Relaxed structures: I41/amd LuVO4(110) on R-3 Y6WO12(01-12)

2 cells of LuVO4(110) on 1 of Y6WO12(01-12), with [001] along [01-1-1]; the film is strained by +3.6% and −0.9% in the plane and −1.2% along its normal. The learned potential PET-MAD placed the film on the substrate, for up to three pairs of terminations. DFT then relaxed up to 6 Å on each side of the interface, with the rest of the substrate held and the rest of the film rigid, and the same atoms of each slab alone.

The interface (16 Lu, 124 O, 16 V, 5 W and 30 Y atoms), relaxed in r2SCAN+rVV10:
191
Lattice="6.4185 0 0 0 9.7368 0 0 0 53.76" pbc="T T F"
Y 4.757 5.492 6.983
O 5.141 3.493 7.233
O 2.298 8.449 7.627
O 2.605 1.571 7.919
O 6.058 6.76 7.851
Y 0.389 2.398 8.186
O 3.641 5.606 8.722
Y 1.548 6.46 8.792
W 2.592 9.689 8.907
O 1.448 4.049 8.996
O 4.447 9.332 9.059
Y 3.52 3.224 9.293
O 0.802 0.462 9.371
O 5.582 2.84 9.917
Y 4.769 7.244 9.942
O 2.404 8.078 10.16
O 3.182 1.252 10.513
O 0.284 6.129 10.539
Y 5.463 0.798 10.877
Y 0.582 4.056 11.222
O 2.951 3.86 11.512
O 5.742 8.454 11.486
O 3.769 6.449 11.978
O 0.52 2.073 12.147
Y 1.265 7.478 12.062
Y 2.526 1.447 12.75
O 5.376 4.354 12.888
O 4.63 0.777 12.962
W 3.518 4.868 13.057
O 1.66 5.382 13.227
O 2.406 8.96 13.152
Y 4.51 8.29 13.364
O 0.095 7.718 14.001
Y 5.769 2.277 14.058
O 3.3 3.273 14.131
O 4.08 5.95 14.56
O 1.274 1.242 14.65
Y 0.039 5.698 14.917
Y 1.545 8.907 15.268
O 0.31 3.626 15.534
O 3.923 8.655 15.624
O 4.702 1.595 16.053
Y 2.234 2.592 16.126
O 1.489 6.888 16.183
Y 3.493 6.315 16.82
O 5.596 5.646 17.032
O 6.343 9.223 16.957
W 4.485 0 17.127
O 3.373 4.091 17.222
O 2.627 0.514 17.297
Y 5.477 3.422 17.434
O 1.062 2.849 18.07
Y 0.318 7.145 18.128
O 4.267 8.141 18.2
O 5.047 1.081 18.63
O 2.241 6.111 18.72
Y 1.006 0.83 18.986
Y 2.512 4.038 19.337
O 1.277 8.495 19.603
O 4.889 3.787 19.693
O 5.669 6.464 20.123
Y 3.2 7.46 20.196
O 2.456 2.019 20.253
Y 4.46 1.447 20.889
O 0.891 4.354 21.027
O 0.145 0.777 21.101
W 5.452 4.868 21.196
O 4.34 8.96 21.291
O 3.594 5.382 21.366
Y 0.025 8.29 21.503
O 2.021 7.658 22.09
Y 1.29 2.271 22.234
O 5.229 3.258 22.29
O 5.966 5.912 22.69
O 3.209 1.288 22.768
Y 1.946 5.655 22.987
Y 3.483 8.923 23.364
O 5.764 8.562 23.747
O 2.252 3.587 23.877
O 0.167 1.757 24.267
Y 4.228 2.575 24.257
O 3.352 6.872 24.294
O 1.674 9.135 24.74
O 1.003 5.702 24.986
Y 5.331 6.405 24.998
W 6.374 0.068 25.211
O 4.542 0.523 25.202
O 5.079 4.187 25.582
Y 0.862 3.569 25.68
Y 2.027 7.294 26.015
O 6.115 8.192 26.358
O 0.642 0.852 26.738
O 4.108 6.454 26.958
O 2.401 3.165 27.167
O 0.855 5.795 27.52
Y 4.107 4.413 27.739
O 5.671 2.706 27.8
O 3.818 0.423 27.854
Lu 4.76 8.086 28.122
O 2.382 7.867 28.178
Lu 1.627 1.646 28.524
V 4.787 1.541 28.685
V 1.46 6.592 28.85
O 5.945 0.571 29.479
O 3.616 2.5 29.536
O 2.568 5.441 29.537
O 0.092 7.448 29.53
O 5.206 4.772 29.911
O 2.021 0.201 30.198
O 1.009 3.032 30.155
O 4.171 8.106 30.218
V 6.276 4.003 30.981
Lu 3.057 4.034 31.111
V 3.041 8.978 31.131
Lu 6.264 8.897 31.154
O 0.926 5.005 31.905
O 5.133 3.148 31.961
O 1.87 8.007 31.963
O 4.187 0.121 32.055
O 0.33 0.715 32.605
O 2.553 2.544 32.618
O 3.54 5.585 32.585
O 5.762 7.415 32.636
V 1.434 1.626 33.526
Lu 4.645 1.627 33.509
Lu 1.436 6.495 33.509
V 4.644 6.495 33.526
O 2.558 0.723 34.458
O 0.314 2.536 34.454
O 5.767 5.591 34.458
O 3.523 7.404 34.454
O 5.128 0.104 35.009
O 4.162 3.155 35.004
O 1.918 4.973 35.009
O 0.953 8.024 35.004
V 3.04 4.061 35.935
V 6.249 8.93 35.935
Lu 6.252 4.061 35.953
Lu 3.043 8.929 35.953
O 0.951 0.026 36.911
O 1.916 3.225 36.906
O 4.161 4.894 36.911
O 5.125 8.094 36.906
O 3.517 0.79 37.409
O 5.764 2.459 37.401
O 0.308 5.659 37.409
O 2.555 7.328 37.401
Lu 1.436 1.627 38.361
V 4.644 1.626 38.378
V 1.434 6.495 38.378
Lu 4.645 6.495 38.361
O 5.767 0.723 39.31
O 3.523 2.536 39.306
O 2.558 5.591 39.31
O 0.314 7.404 39.306
O 1.918 0.104 39.861
O 0.953 3.155 39.856
O 5.128 4.973 39.861
O 4.162 8.024 39.856
Lu 3.043 4.061 40.805
V 6.249 4.061 40.787
V 3.04 8.93 40.787
Lu 6.252 8.929 40.805
O 4.138 0.111 41.716
O 5.147 3.146 41.717
O 0.929 4.979 41.716
O 1.938 8.014 41.717
O 0.335 0.713 42.341
O 2.528 2.549 42.342
O 3.544 5.581 42.341
O 5.737 7.418 42.342
V 1.436 1.626 43.255
Lu 4.648 1.624 43.299
Lu 1.439 6.492 43.299
V 4.645 6.494 43.255
O 2.557 0.69 44.154
O 0.318 2.555 44.164
O 5.766 5.558 44.154
O 3.527 7.423 44.164
O 5.153 0.192 44.867
O 4.141 3.052 44.873
O 1.944 5.061 44.867
O 0.932 7.921 44.873
Lu 6.26 4.063 45.599
Lu 3.051 8.932 45.599
V 3.044 4.059 45.827
V 6.254 8.927 45.827
O 1.77 3.338 46.682
O 4.313 4.788 46.678
O 4.979 8.207 46.682
O 1.103 9.656 46.678

The strained slab of I41/amd LuVO4(110) alone (16 Lu, 64 O and 16 V atoms), relaxed in r2SCAN+rVV10:
96
Lattice="6.4185 0 0 0 9.7368 0 0 0 33.6" pbc="T T F"
O 3.37 0.926 7.357
O 5.942 2.351 7.355
O 0.163 5.795 7.356
O 2.736 7.219 7.355
V 4.653 1.644 8.206
V 1.445 6.513 8.206
Lu 1.447 1.646 8.414
Lu 4.661 6.516 8.414
O 5.731 0.641 9.172
O 3.56 2.654 9.158
O 2.52 5.51 9.174
O 0.35 7.522 9.156
O 1.911 0.142 9.833
O 0.97 3.146 9.834
O 5.12 5.011 9.833
O 4.18 8.014 9.834
Lu 3.046 4.077 10.703
V 6.254 4.078 10.73
V 3.045 8.946 10.73
Lu 6.255 8.945 10.703
O 5.159 3.16 11.649
O 1.95 8.028 11.648
O 4.136 0.124 11.655
O 0.926 4.992 11.655
O 0.327 0.728 12.247
O 2.55 2.557 12.243
O 3.536 5.596 12.247
O 5.76 7.425 12.243
V 1.439 1.644 13.171
Lu 4.65 1.644 13.154
Lu 1.441 6.512 13.154
V 4.649 6.512 13.171
O 2.563 0.74 14.104
O 0.319 2.553 14.1
O 5.772 5.609 14.104
O 3.528 7.421 14.1
O 4.167 3.173 14.649
O 0.958 8.041 14.649
O 5.132 0.121 14.654
O 1.923 4.99 14.654
V 3.045 4.079 15.58
Lu 6.257 4.078 15.598
Lu 3.048 8.947 15.598
V 6.254 8.947 15.58
O 0.956 0.043 16.556
O 1.921 3.242 16.552
O 4.166 4.911 16.556
O 5.13 8.111 16.552
O 5.769 2.476 17.046
O 2.56 7.345 17.046
O 3.522 0.807 17.054
O 0.313 5.676 17.054
Lu 1.441 1.644 18.006
V 4.649 1.644 18.023
V 1.439 6.512 18.023
Lu 4.65 6.512 18.006
O 5.772 0.74 18.955
O 3.528 2.553 18.951
O 2.563 5.609 18.955
O 0.319 7.421 18.951
O 1.923 0.121 19.506
O 0.958 3.173 19.502
O 5.132 4.99 19.506
O 4.167 8.041 19.502
V 6.254 4.079 20.432
V 3.045 8.947 20.432
Lu 3.048 4.078 20.45
Lu 6.257 8.947 20.45
O 4.143 0.128 21.361
O 5.152 3.163 21.363
O 0.934 4.997 21.361
O 1.943 8.032 21.363
O 0.34 0.73 21.986
O 2.533 2.566 21.987
O 3.549 5.599 21.986
O 5.742 7.435 21.987
V 1.441 1.643 22.901
Lu 4.653 1.641 22.944
Lu 1.444 6.51 22.944
V 4.65 6.512 22.901
O 2.562 0.707 23.799
O 0.323 2.572 23.81
O 5.771 5.576 23.799
O 3.532 7.441 23.81
O 5.158 0.209 24.513
O 4.146 3.069 24.518
O 1.949 5.078 24.513
O 0.937 7.938 24.518
Lu 6.265 4.08 25.244
Lu 3.056 8.949 25.244
V 3.049 4.076 25.472
V 6.259 8.944 25.472
O 1.775 3.356 26.327
O 4.317 4.805 26.324
O 4.984 8.224 26.327
O 1.108 9.674 26.324

The interface (16 Lu, 124 O, 16 V, 5 W and 30 Y atoms), relaxed in r2SCAN+rVV10:
191
Lattice="6.4185 0 0 0 9.7368 0 0 0 53.76" pbc="T T F"
O 6.116 1.258 6.706
Y 6.283 9.087 7.525
O 2.111 8.631 7.733
O 2.733 1.651 8.241
Y 0.535 2.374 8.216
O 6.152 7.045 8.188
Y 1.646 6.368 8.929
O 4.524 9.268 8.992
O 3.716 5.506 9.139
W 2.695 9.717 9.135
O 1.423 4.129 9.168
O 0.73 0.428 9.363
Y 3.487 3.418 9.589
O 5.558 2.807 9.91
Y 4.873 7.079 10.019
O 2.448 8.135 10.27
O 3.169 1.045 10.72
O 0.381 6.11 10.728
Y 5.491 0.79 11.018
Y 0.536 4.03 11.318
O 5.745 8.457 11.617
O 2.902 3.747 11.724
O 3.763 6.407 12.142
Y 1.268 7.479 12.218
O 0.501 2.033 12.251
Y 2.526 1.447 12.911
O 5.376 4.354 13.049
O 4.63 0.777 13.123
W 3.518 4.868 13.218
O 2.406 8.96 13.313
O 1.66 5.382 13.388
Y 4.51 8.29 13.525
Y 5.769 2.277 14.219
O 0.095 7.718 14.162
O 3.3 3.273 14.292
O 4.08 5.95 14.721
O 1.274 1.242 14.811
Y 0.039 5.698 15.078
Y 1.545 8.907 15.428
O 0.31 3.626 15.695
O 3.923 8.655 15.785
O 4.702 1.595 16.214
Y 2.234 2.592 16.287
O 1.489 6.888 16.345
Y 3.493 6.315 16.981
O 6.343 9.223 17.118
O 5.596 5.646 17.193
W 4.485 0 17.288
O 3.373 4.091 17.383
O 2.627 0.514 17.457
Y 5.477 3.422 17.595
O 1.062 2.849 18.231
Y 0.318 7.145 18.289
O 4.267 8.141 18.361
O 5.047 1.081 18.791
O 2.241 6.111 18.881
Y 1.006 0.83 19.147
Y 2.512 4.038 19.498
O 1.277 8.495 19.764
O 4.889 3.787 19.854
O 5.669 6.464 20.284
O 2.456 2.019 20.414
Y 3.2 7.46 20.357
Y 4.46 1.447 21.05
O 0.891 4.354 21.188
O 0.145 0.777 21.262
W 5.452 4.868 21.357
O 3.594 5.382 21.527
O 4.34 8.96 21.452
Y 0.025 8.29 21.664
O 2.027 7.695 22.31
Y 1.265 2.275 22.369
O 5.226 3.232 22.379
O 3.164 1.24 22.915
O 6.014 5.909 22.859
Y 1.953 5.675 23.23
Y 3.486 8.913 23.551
O 2.206 3.591 23.957
O 5.862 8.623 23.973
O 0.105 1.631 24.312
Y 4.222 2.672 24.299
O 3.468 6.854 24.469
O 5.242 4.186 25.322
Y 5.414 6.31 25.309
O 1.794 9.115 25.3
W 6.363 0.046 25.448
O 4.412 0.636 25.404
O 1.114 5.696 25.371
Y 0.818 3.44 25.784
Y 2.398 7.066 26.361
O 5.863 8.54 26.726
O 0.639 1.178 26.762
Y 2.885 0.846 26.946
O 2.549 2.98 27.096
O 4.273 6.475 27.239
O 6.413 3.791 27.986
O 2.928 8.681 28.072
O 4.599 1.591 28.203
O 0.99 6.793 28.23
Lu 5.076 7.725 28.707
V 5.251 2.936 28.925
Lu 1.878 3.186 29.099
V 1.86 7.858 29.197
O 3.963 3.875 29.689
O 0.631 8.831 29.84
O 6.376 2.326 30.074
O 3.032 7.056 30.113
O 2.413 1.397 30.206
O 5.58 6.314 30.354
O 4.589 9.355 30.394
O 1.555 4.708 30.519
V 3.494 0.563 31.267
Lu 3.621 5.374 31.323
Lu 0.239 0.595 31.372
V 0.275 5.491 31.358
O 4.582 1.519 32.201
O 5.583 4.51 32.227
O 2.344 9.419 32.203
O 1.2 6.478 32.336
O 0.78 2.107 32.873
O 2.995 3.95 32.871
O 3.983 6.957 32.875
O 6.178 8.854 32.893
V 1.874 3.035 33.792
Lu 5.085 3.035 33.775
Lu 1.876 7.904 33.775
V 5.084 7.903 33.792
O 2.998 2.131 34.724
O 0.754 3.944 34.72
O 6.207 7 34.724
O 3.963 8.813 34.72
O 5.568 1.512 35.275
O 4.602 4.564 35.27
O 2.358 6.381 35.275
O 1.393 9.432 35.27
V 0.271 0.601 36.201
Lu 3.483 0.601 36.219
Lu 0.274 5.469 36.219
V 3.48 5.47 36.201
O 1.391 1.434 37.177
O 2.356 4.634 37.172
O 4.601 6.302 37.177
O 5.565 9.502 37.172
O 3.957 2.199 37.675
O 6.204 3.868 37.667
O 0.748 7.067 37.675
O 2.995 8.736 37.667
Lu 1.876 3.035 38.627
V 5.084 3.035 38.644
V 1.874 7.903 38.644
Lu 5.085 7.904 38.627
O 6.207 2.131 39.576
O 3.963 3.944 39.572
O 2.998 7 39.576
O 0.754 8.813 39.572
O 2.358 1.512 40.127
O 1.393 4.564 40.122
O 5.568 6.381 40.127
O 4.602 9.432 40.122
Lu 0.274 0.601 41.071
V 3.48 0.601 41.053
V 0.271 5.47 41.053
Lu 3.483 5.469 41.071
O 4.578 1.52 41.982
O 5.587 4.554 41.983
O 1.369 6.388 41.982
O 2.378 9.423 41.983
O 0.775 2.121 42.607
O 2.968 3.958 42.608
O 3.984 6.99 42.607
O 6.178 8.826 42.608
V 1.876 3.034 43.522
V 5.085 7.903 43.522
Lu 5.088 3.033 43.565
Lu 1.879 7.901 43.565
O 2.997 2.098 44.42
O 0.758 3.964 44.43
O 6.206 6.967 44.42
O 3.967 8.832 44.43
O 5.593 1.601 45.133
O 4.581 4.461 45.139
O 2.384 6.469 45.133
O 1.372 9.329 45.139
Lu 3.491 0.603 45.865
Lu 0.282 5.472 45.865
V 0.275 0.599 46.093
V 3.484 5.467 46.093
O 1.543 1.328 46.945
O 2.21 4.747 46.948
O 4.753 6.196 46.945
O 5.419 9.615 46.948
